Relaxed structures from a DFT study of the gas-phase oxidative addition Ir(acac)(cod) + NH3 → IrH(acac)(NH2)(cod); acac: acetylacetonate, cod: 1,5-cyclooctadiene

They can include metastable forms and fragments. Learned potentials proposed many of the starting structures.

A free molecule (13 C, 22 H, 1 Ir, 1 N and 2 O atoms, singlet), relaxed in ωB97X-D3(BJ):
39
pbc="F F F"
Ir 0.076 -0.745 0.09
C 2.756 2.716 -0.704
H 2.103 3.265 -1.398
H 3.494 2.163 -1.308
H 3.287 3.42 -0.05
C 1.938 1.703 0.066
O 1.099 1.061 -0.616
C 2.171 1.565 1.456
H 2.91 2.229 1.903
C 1.509 0.685 2.315
C 1.801 0.737 3.797
H 2.546 1.502 4.051
H 0.867 0.941 4.341
H 2.162 -0.25 4.126
O 0.64 -0.197 1.997
C -1.993 -0.472 0.718
H -1.97 -0.382 1.809
C -1.616 0.652 -0.024
H -1.303 1.537 0.539
C -2.04 0.891 -1.468
H -3.039 0.457 -1.631
H -2.157 1.973 -1.628
C -1.028 0.34 -2.491
H -1.527 0.105 -3.448
H -0.278 1.114 -2.703
C -0.271 -0.879 -1.999
H 0.711 -1.025 -2.46
C -0.862 -1.997 -1.38
H -0.305 -2.938 -1.433
C -2.369 -2.137 -1.18
H -2.642 -3.199 -1.274
H -2.886 -1.621 -2.003
C -2.848 -1.607 0.183
H -2.807 -2.424 0.92
H -3.905 -1.291 0.126
H -0.331 -2.089 0.762
N 1.908 -1.569 -0.142
H 2.312 -1.774 0.767
H 1.887 -2.462 -0.627
